Relaxed structures: MgSi

In MgSi, every Mg atom was replaced by Cd or In. Each began in the structure of MgSi, and the atoms and the lattice relaxed within its symmetry.

MgSi (Pnma), relaxed in r2SCAN (VASP):
{"group": "Pnma", "cell": {"a": 8.032, "b": 3.602, "c": 5.196}, "sites": [["Mg", "4c", 0.1653, 0.25, 0.1103], ["Si", "4c", 0.06, 0.25, 0.6159]]}

MgSi (Pnma), relaxed in PBEsol (Quantum ESPRESSO):
{"group": "Pnma", "cell": {"a": 7.982, "b": 3.586, "c": 5.221}, "sites": [["Mg", "4c", 0.1664, 0.25, 0.1102], ["Si", "4c", 0.0591, 0.25, 0.618]]}

MgSi (Pnma), relaxed in optB86b-vdW (VASP):
{"group": "Pnma", "cell": {"a": 8.024, "b": 3.602, "c": 5.23}, "sites": [["Mg", "4c", 0.1649, 0.25, 0.1104], ["Si", "4c", 0.0611, 0.25, 0.6172]]}

MgSi (Pnma), relaxed in r2SCAN-L (VASP):
{"group": "Pnma", "cell": {"a": 8.008, "b": 3.593, "c": 5.167}, "sites": [["Mg", "4c", 0.1652, 0.25, 0.1091], ["Si", "4c", 0.0612, 0.25, 0.6154]]}

CdSi (Cmcm), relaxed in r2SCAN (VASP):
{"group": "Cmcm", "cell": {"a": 4.62, "b": 10.217, "c": 3.801}, "sites": [["Cd", "4c", 0, 0.1875, 0.25], ["Si", "4c", 0, 0.432, 0.75]]}

CdSi (Cmcm), relaxed in PBEsol (Quantum ESPRESSO) (doubtful: the cell's symmetry or starting geometry may have kept it from a lower structure):
{"group": "Cmcm", "cell": {"a": 4.528, "b": 10.137, "c": 3.754}, "sites": [["Cd", "4c", 0, 0.195, 0.25], ["Si", "4c", 0, 0.4308, 0.75]]}

CdSi (Cmcm), relaxed in r2SCAN-L (VASP):
{"group": "Cmcm", "cell": {"a": 4.661, "b": 10.267, "c": 3.793}, "sites": [["Cd", "4c", 0, 0.1845, 0.25], ["Si", "4c", 0, 0.4323, 0.75]]}

InSi (Cmcm), relaxed in r2SCAN (VASP):
{"group": "Cmcm", "cell": {"a": 5.433, "b": 8.706, "c": 3.749}, "sites": [["In", "4c", 0, 0.1569, 0.25], ["Si", "4c", 0, 0.4146, 0.75]]}

InSi (Cmcm), relaxed in PBEsol (Quantum ESPRESSO):
{"group": "Cmcm", "cell": {"a": 5.398, "b": 8.595, "c": 3.703}, "sites": [["In", "4c", 0, 0.1555, 0.25], ["Si", "4c", 0, 0.4126, 0.75]]}

InSi (Cmcm), relaxed in optB86b-vdW (VASP):
{"group": "Cmcm", "cell": {"a": 5.462, "b": 8.72, "c": 3.744}, "sites": [["In", "4c", 0, 0.1555, 0.25], ["Si", "4c", 0, 0.414, 0.75]]}

InSi (Cmcm), relaxed in r2SCAN-L (VASP):
{"group": "Cmcm", "cell": {"a": 5.453, "b": 8.774, "c": 3.748}, "sites": [["In", "4c", 0, 0.1571, 0.25], ["Si", "4c", 0, 0.4155, 0.75]]}

CdSi (Pnma), held on the lattice of MgSi, relaxed in r2SCAN (VASP):
{"group": "Pnma", "cell": {"a": 8.032, "b": 3.602, "c": 5.195}, "sites": [["Cd", "4c", 0.153, 0.25, 0.068], ["Si", "4c", 0.0767, 0.25, 0.5779]]}

CdSi (Pnma), held on the lattice of MgSi, relaxed in PBEsol (Quantum ESPRESSO):
{"group": "Pnma", "cell": {"a": 7.982, "b": 3.586, "c": 5.221}, "sites": [["Cd", "4c", 0.1516, 0.25, 0.0719], ["Si", "4c", 0.0783, 0.25, 0.5813]]}

CdSi (Pnma), held on the lattice of MgSi, relaxed in r2SCAN-L (VASP):
{"group": "Pnma", "cell": {"a": 8.008, "b": 3.592, "c": 5.168}, "sites": [["Cd", "4c", 0.1536, 0.25, 0.0688], ["Si", "4c", 0.0764, 0.25, 0.5783]]}
